Relaxed structures: LaSc0.75Lu0.25O3/LaScO3 on BaSnO3(001)

Each layer is strained to the substrate's lattice, and an alloy is one ordered cell. In a superlattice, the layers' middles were held while the interfaces relaxed.

Bulk LaSc0.75Lu0.25O3, strained in its (001) plane, started from a⁻a⁻c⁻ tilts (LaSc0.75Lu0.25O3), relaxed in r2SCAN:
{"group": "P-1", "cell": {"a": 5.842, "b": 5.842, "c": 8.101, "alpha": 90.07, "beta": 90.16, "gamma": 90.0}, "sites": [["La", "2i", 0.0412, 0.4904, 0.7542], ["La", "2i", 0.4556, 0.9911, 0.2467], ["Lu", "1h", 0.5, 0.5, 0.5], ["O", "2i", 0.0368, 0.1046, 0.2489], ["O", "2i", 0.193, 0.7051, 0.4429], ["O", "2i", 0.2056, 0.708, 0.0542], ["O", "2i", 0.2934, 0.2079, 0.9469], ["O", "2i", 0.2978, 0.1924, 0.5558], ["O", "2i", 0.4615, 0.6069, 0.7566], ["Sc", "1a", 0, 0, 0], ["Sc", "1b", 0, 0, 0.5], ["Sc", "1e", 0.5, 0.5, 0]]}

A superlattice of the two layers (24 La, 3 Lu, 72 O and 21 Sc atoms), relaxed in r2SCAN:
120
Lattice="5.842 0 0 0 5.842 0 -0.0246 -0.0647 48.2105" pbc="T T T"
Sc 0.008 5.839 0.011
O 4.133 1.199 0.425
O 4.633 4.118 0.423
O 0.611 0.209 2.023
La 5.789 2.657 1.998
O 2.296 3.141 1.969
La 2.976 5.596 1.986
O 4.115 1.117 3.584
O 4.714 4.092 3.597
Lu 2.917 2.91 4.049
Sc 5.837 5.831 4.051
O 1.119 1.727 4.503
O 1.717 4.701 4.514
La 2.858 0.223 6.109
O 3.539 2.679 6.127
La 0.045 3.163 6.102
O 5.224 5.61 6.084
O 1.206 1.692 7.67
O 1.698 4.619 7.661
Sc 2.912 2.897 8.099
Sc 5.833 5.818 8.099
O 4.126 1.176 8.538
O 4.618 4.103 8.529
O 0.599 0.186 10.116
La 5.779 2.633 10.098
O 2.286 3.117 10.071
La 2.965 5.572 10.09
O 4.106 1.092 11.688
O 4.706 4.067 11.699
Lu 2.908 2.886 12.149
Sc 5.829 5.807 12.149
O 1.109 1.704 12.6
O 1.71 4.679 12.611
La 2.85 0.2 14.209
O 3.529 2.654 14.227
La 0.036 3.139 14.201
O 5.216 5.586 14.183
O 1.197 1.669 15.766
O 1.689 4.595 15.757
Sc 2.903 2.874 16.196
Sc 5.824 5.795 16.195
O 4.118 1.153 16.634
O 4.608 4.08 16.624
O 0.593 0.161 18.207
La 5.77 2.609 18.19
O 2.274 3.093 18.164
La 2.958 5.548 18.183
O 4.101 1.073 19.776
O 4.695 4.046 19.786
Lu 2.898 2.863 20.239
Sc 5.82 5.784 20.237
O 1.103 1.68 20.691
O 1.701 4.655 20.703
La 2.841 0.178 22.299
O 3.521 2.63 22.316
La 0.026 3.117 22.289
O 5.206 5.563 22.263
O 1.182 1.657 23.862
O 1.685 4.576 23.86
Sc 2.899 2.85 24.289
Sc 5.807 5.777 24.272
O 4.1 1.122 24.712
O 4.609 4.051 24.702
O 0.564 0.135 26.269
La 5.77 2.605 26.276
O 2.302 3.056 26.277
La 2.939 5.527 26.279
O 4.098 1.123 27.855
O 4.615 4.044 27.854
Sc 2.895 2.854 28.267
Sc 5.817 5.775 28.264
O 1.176 1.663 28.678
O 1.694 4.586 28.679
La 2.851 0.182 30.258
O 3.487 2.652 30.259
La 0.02 3.103 30.258
O 5.226 5.573 30.258
O 1.178 1.665 31.834
O 1.694 4.586 31.834
Sc 2.896 2.856 32.249
Sc 5.817 5.777 32.249
O 4.099 1.126 32.665
O 4.615 4.047 32.665
O 0.567 0.138 34.244
La 5.771 2.609 34.244
O 2.305 3.059 34.244
La 2.943 5.53 34.244
O 4.099 1.126 35.824
O 4.615 4.047 35.824
Sc 2.896 2.856 36.24
Sc 5.817 5.777 36.24
O 1.178 1.665 36.655
O 1.694 4.586 36.655
La 2.85 0.183 38.235
O 3.488 2.653 38.235
La 0.022 3.104 38.235
O 5.226 5.574 38.235
O 1.178 1.665 39.815
O 1.694 4.587 39.815
Sc 2.897 2.857 40.23
Sc 5.817 5.778 40.23
O 4.099 1.126 40.645
O 4.616 4.047 40.646
O 0.565 0.139 42.226
La 5.772 2.609 42.226
O 2.306 3.06 42.225
La 2.941 5.53 42.225
O 4.098 1.125 43.806
O 4.616 4.048 43.807
Sc 2.897 2.857 44.22
Sc 5.816 5.778 44.223
O 1.177 1.667 44.634
O 1.694 4.587 44.633
La 2.85 0.183 46.211
O 3.489 2.654 46.213
La 0.023 3.105 46.215
O 5.228 5.574 46.222
O 1.184 1.656 47.789
O 1.69 4.585 47.78
Sc 2.893 2.86 48.205
